Relaxed structures: Si/Si0.03125Ge0.96875 on Ge(001)

Each layer is strained to the substrate's lattice, and an alloy is one quasirandom cell.

A superlattice of the two layers (Ge46Si50), relaxed in r2SCAN:
96
Lattice="7.9903 0 0 0 7.9903 0 0 0 32.7123" pbc="T T T"
Si 0 0 0.674
Si 3.995 0 0.672
Si 0 3.995 0.672
Si 3.995 3.995 0.66
Si 1.998 0 1.981
Si 5.992 0 1.981
Si 2 3.995 1.976
Si 5.99 3.995 1.976
Si 1.998 1.998 3.294
Si 5.992 1.998 3.294
Si 1.998 5.992 3.294
Si 5.992 5.992 3.294
Si 0 1.998 4.609
Si 3.995 1.998 4.611
Si 0 5.992 4.609
Si 3.995 5.992 4.611
Si 0 0 5.925
Si 3.995 0 5.926
Si 0 3.995 5.926
Si 3.995 3.995 5.926
Si 1.998 0 7.241
Si 5.993 0 7.241
Si 1.998 3.995 7.241
Si 5.993 3.995 7.241
Si 1.998 1.998 8.557
Si 5.992 1.998 8.557
Si 1.998 5.992 8.557
Si 5.992 5.992 8.557
Si 0 1.998 9.872
Si 3.995 1.999 9.874
Si 0 5.992 9.872
Si 3.995 5.991 9.874
Si 0 0 11.185
Si 3.995 0 11.187
Si 0 3.995 11.188
Si 3.995 3.995 11.194
Si 1.997 0 12.501
Si 5.993 0 12.501
Si 1.994 3.995 12.508
Si 5.996 3.995 12.508
Si 1.993 1.994 13.82
Si 5.997 1.994 13.82
Si 1.993 5.997 13.82
Si 5.997 5.997 13.82
Si 0 1.974 15.141
Si 3.995 1.997 15.119
Si 0 6.016 15.141
Si 3.995 5.994 15.119
Si 0 0 16.479
Ge 3.995 0 16.477
Ge 0 3.995 16.478
Ge 3.995 3.995 16.477
Ge 1.969 0 17.871
Ge 6.021 0 17.871
Ge 1.997 3.995 17.896
Ge 5.993 3.995 17.896
Ge 1.993 1.992 19.3
Ge 5.997 1.992 19.3
Ge 1.993 5.998 19.3
Ge 5.997 5.998 19.3
Ge 0 1.997 20.719
Ge 3.995 1.994 20.712
Ge 0 5.993 20.719
Ge 3.995 5.997 20.712
Ge 0 0 22.132
Ge 3.995 0 22.131
Ge 0 3.995 22.132
Ge 3.995 3.995 22.131
Ge 1.998 0 23.544
Ge 5.993 0 23.544
Ge 1.993 3.995 23.551
Ge 5.997 3.995 23.551
Ge 1.993 1.993 24.964
Ge 5.997 1.993 24.964
Ge 1.993 5.997 24.964
Ge 5.997 5.997 24.964
Ge 0 1.97 26.393
Ge 3.995 1.997 26.371
Ge 0 6.02 26.393
Ge 3.995 5.993 26.371
Si 0 0 27.781
Ge 3.995 0 27.783
Ge 0 3.995 27.783
Ge 3.995 3.995 27.784
Ge 1.968 0 29.171
Ge 6.022 0 29.171
Ge 1.996 3.995 29.196
Ge 5.994 3.995 29.196
Ge 1.992 1.992 30.6
Ge 5.998 1.992 30.6
Ge 1.992 5.998 30.6
Ge 5.998 5.999 30.6
Ge 0 1.997 32.026
Ge 3.995 1.99 32.016
Ge 0 5.993 32.027
Ge 3.995 6 32.016
